Relaxed structures from a DFT study of a Si dangling bond (backed by three C) near the interface of SiO2 on the polar faces of 4H-SiC

They can include metastable forms and reference structures, such as a clean host or a free molecule. Learned potentials proposed many of the starting structures, and made any amorphous part.

A reaction's end (C91H10O64Si120), relaxed in HSE06:
285
Lattice="11.0972 0 0 -0.4268 11.089 0 -0.8096 0.6209 25.9901" pbc="T T T"
C 4.057 4.634 0.514
C 3.164 7.626 0.637
C 7.96 1.048 0.74
C 4.933 1.633 0.656
C 0.965 5.301 0.73
C 6.151 6.864 0.711
C 8.27 9.032 0.71
C 10.848 0.115 0.776
C 1.884 2.382 0.769
C 10.01 3.053 0.8
C 7.029 3.892 0.787
C 9.18 6.069 0.813
C 0.179 8.291 0.813
C 5.301 9.818 0.789
C 2.314 10.562 0.768
Si 3.625 2.897 1.241
Si 2.748 5.852 1.177
Si 5.732 5.13 1.302
Si 4.872 8.087 1.339
Si 7.03 10.328 1.278
Si 1.456 0.663 1.389
Si 6.593 2.177 1.359
Si 0.603 3.58 1.393
Si 8.733 4.321 1.399
Si -0.23 6.586 1.443
Si 7.849 7.323 1.355
Si 1.891 8.82 1.351
Si 9.978 9.501 1.385
Si 4.031 11.044 1.369
Si 9.63 1.366 1.506
C 2.746 5.843 3.128
C 6.59 2.152 3.242
C 3.617 2.898 3.167
C 5.723 5.112 3.2
C 7.871 7.32 3.237
C 4.872 8.073 3.221
C 1.901 8.806 3.237
C 7.029 10.314 3.194
C 4.03 11.037 3.246
C 1.465 0.669 3.267
C 9.598 1.389 3.339
C 0.615 3.61 3.269
C 8.731 4.358 3.268
C -0.226 6.572 3.294
C 9.995 9.522 3.264
Si 5.305 3.388 3.845
Si 2.338 4.126 3.823
Si 4.443 6.342 3.824
Si 6.587 8.573 3.836
Si 6.166 0.43 3.863
Si 3.181 1.18 3.859
Si 0.207 1.896 3.924
Si 8.293 2.634 3.892
Si 10.441 4.845 3.894
Si 7.432 5.595 3.856
Si 1.493 7.073 3.852
Si 9.577 7.805 3.889
Si 3.602 9.308 3.867
Si 0.614 10.027 3.882
Si 8.721 10.751 3.901
C 5.307 3.381 5.744
C 2.339 4.126 5.733
C 7.436 5.596 5.745
C 4.448 6.345 5.726
C 1.489 7.074 5.746
C 6.584 8.567 5.733
C 6.164 0.417 5.753
C 3.179 1.174 5.76
C 0.196 1.898 5.795
C 8.291 2.632 5.77
C 10.438 4.85 5.77
C 9.579 7.808 5.769
C 3.602 9.306 5.759
C 0.616 10.03 5.774
C 8.718 10.755 5.779
Si 1.477 0.669 6.402
Si 9.573 1.396 6.383
Si 6.579 2.138 6.375
Si 3.608 2.894 6.386
Si 0.636 3.63 6.378
Si 8.722 4.361 6.369
Si 5.722 5.112 6.358
Si 2.758 5.845 6.38
Si -0.221 6.579 6.367
Si 7.858 7.329 6.357
Si 4.879 8.068 6.367
Si 1.903 8.799 6.387
Si 10.005 9.533 6.395
Si 7.009 10.278 6.393
Si 4.032 11.027 6.389
C 8.724 4.358 8.245
C 5.718 5.114 8.24
C -0.217 6.584 8.241
C 7.854 7.336 8.23
C 1.475 0.673 8.289
C 9.571 1.393 8.253
C 6.574 2.127 8.256
C 3.608 2.889 8.284
C 0.64 3.63 8.255
C 2.753 5.844 8.276
C 4.879 8.066 8.261
C 1.902 8.8 8.275
C 10.005 9.538 8.277
C 7.007 10.282 8.282
C 4.029 11.023 8.284
Si 10.035 3.108 8.844
Si 6.984 3.859 8.829
Si 9.155 6.117 8.813
Si 7.869 0.92 8.91
Si 4.876 1.654 8.937
Si 1.904 2.404 8.922
Si 4.025 4.613 8.918
Si 1.048 5.348 8.906
Si 6.156 6.833 8.881
Si 3.182 7.567 8.913
Si 0.193 8.304 8.892
Si 8.29 9.049 8.895
Si 5.302 9.786 8.918
Si 2.326 10.525 8.912
Si -0.669 11.27 8.902
C 10.047 3.096 10.704
C 6.973 3.848 10.677
C 9.151 6.122 10.658
C 7.873 0.923 10.817
C 1.902 2.414 10.826
C 4.025 4.616 10.827
C 1.045 5.345 10.813
C 6.156 6.831 10.774
C 3.185 7.569 10.818
C 0.187 8.299 10.778
C 8.288 9.047 10.787
C 5.302 9.784 10.822
C 2.321 10.527 10.799
C -0.674 11.279 10.79
C 4.872 1.652 10.863
Si 8.723 4.355 11.081
Si 1.466 0.679 11.401
Si 9.582 1.428 11.447
Si 6.6 2.163 11.441
Si 5.762 5.095 11.381
Si -0.27 6.563 11.372
Si 7.87 7.3 11.37
Si 1.89 8.801 11.412
Si 10.007 9.547 11.38
Si 7.013 10.281 11.433
Si 3.594 2.904 11.499
Si 0.598 3.625 11.455
Si 2.749 5.852 11.464
Si 4.894 8.058 11.46
Si 4.016 10.998 11.478
C 8.729 4.338 12.803
C 10.008 9.562 13.248
C 1.471 0.682 13.256
C 5.807 5.081 13.256
C -0.307 6.535 13.26
C 7.883 7.268 13.264
C 1.868 8.792 13.285
C 7.013 10.279 13.321
C 9.579 1.455 13.423
C 6.619 2.172 13.365
C 0.559 3.632 13.41
C 2.754 5.879 13.386
C 4.913 8.047 13.4
C 4.014 10.976 13.401
C 3.578 2.925 13.457
Si 10.184 4.796 13.829
Si 7.627 5.434 13.779
Si 9.572 7.818 13.796
Si 8.349 2.882 13.863
Si 5.352 3.408 13.943
Si 4.545 6.292 13.93
Si 1.372 7.086 13.894
Si 6.654 8.526 13.948
Si 0.613 10.051 13.871
Si 8.722 10.777 13.916
Si 6.164 0.429 13.963
Si 3.158 1.148 13.954
Si 0.221 1.877 13.989
Si 3.549 9.203 14.03
Si 2.242 4.2 14.055
C 8.713 4.414 15.119
O 9.538 7.935 15.443
O 1.073 7.197 15.494
O 0.657 10.222 15.514
O 8.738 10.505 15.546
O 6.07 0.447 15.581
O 2.952 1.023 15.582
O 0.429 1.661 15.648
O 5.568 3.601 15.565
O 4.798 6.114 15.552
O 6.998 8.552 15.578
O 3.345 8.895 15.636
O 2.026 4.468 15.671
H 0.179 7.464 15.749
Si 8.485 9.001 16.111
Si 1.529 0.544 16.21
H 8.696 4.454 16.204
Si 5.204 4.86 16.511
Si 6.241 0.769 17.142
H 10.409 1.772 17.087
Si 2.461 5.082 17.118
Si 3.107 8.217 17.111
O 7.463 1.807 17.306
O 2.669 6.668 17.262
O 3.916 4.423 17.379
O 6.274 5.255 17.649
O 8.791 8.922 17.667
O 4.904 1.461 17.756
O 4.572 8.286 17.775
O 1.235 11.484 17.807
O 10.023 1.541 17.942
O 6.14 10.447 17.876
O 2.07 9.076 18.019
O 1.538 4.528 18.324
Si 8.617 2.159 18.38
O 8.729 3.777 18.514
Si 5.623 9.112 18.639
O 8.94 6.466 18.695
H 0.506 7.214 18.798
Si 8.411 7.98 18.923
Si 1.499 10.3 18.913
O 6.806 8.085 19.026
Si 4.563 2.211 19.156
Si 5.877 5.03 19.245
O 2.999 2.571 19.322
O 5.486 3.481 19.44
Si 8.694 5.069 19.487
H 0.503 6.988 19.503
Si 1.891 3.68 19.668
H 4.824 5.935 19.697
O 0.095 10.033 19.657
O 8.178 1.454 19.769
O 4.935 9.575 20.009
O 7.219 5.229 20.13
O 2.552 10.625 20.122
O 0.526 2.992 20.201
O 9.078 8.59 20.244
O 4.981 1.159 20.298
O 9.785 4.849 20.651
Si 4.084 10.759 20.669
Si -0.986 9.69 20.805
O 2.429 4.641 20.889
Si 8.673 1.153 21.27
Si -0.519 3.589 21.296
O 9.254 10.97 21.299
O 9.532 2.453 21.733
O 1.057 6.683 21.785
O -0.227 9.009 22.065
O 7.351 0.92 22.197
Si 1.651 5.228 22.189
O 4.511 10.675 22.23
O 0.405 4.205 22.497
Si 0.196 7.633 22.771
Si 5.624 11.525 23.063
O 9.968 6.797 23.225
O 2.528 5.482 23.524
O 5.227 1.57 23.837
O 8.828 4.464 24.126
O 1.143 7.921 24.057
O 4.131 3.701 24.246
O 9.753 2.035 24.337
O 5.071 5.999 24.324
O 3.93 8.189 24.286
O 6.671 8.252 24.301
O 2.376 10.119 24.35
O 6.167 10.658 24.301
O -0.002 11.258 24.349
O 2.63 1.585 24.381
O 8.711 10.379 24.357
Si 9.587 5.879 24.49
Si 3.681 5.172 24.621
Si 4.085 2.203 24.76
Si 5.313 7.519 24.835
Si 2.436 8.567 24.779
Si 7.313 9.677 24.847
Si 1.497 11.328 24.917
Si 9.63 11.632 24.905
Si 8.793 3.124 25.067
O -0.103 5.67 25.309
O 7.443 2.148 25.355
O 8.549 6.764 25.372
H 0.992 3.011 25.665
H 6.249 4.5 25.683
H -0.65 8.867 25.709
H 4.462 10.449 25.687
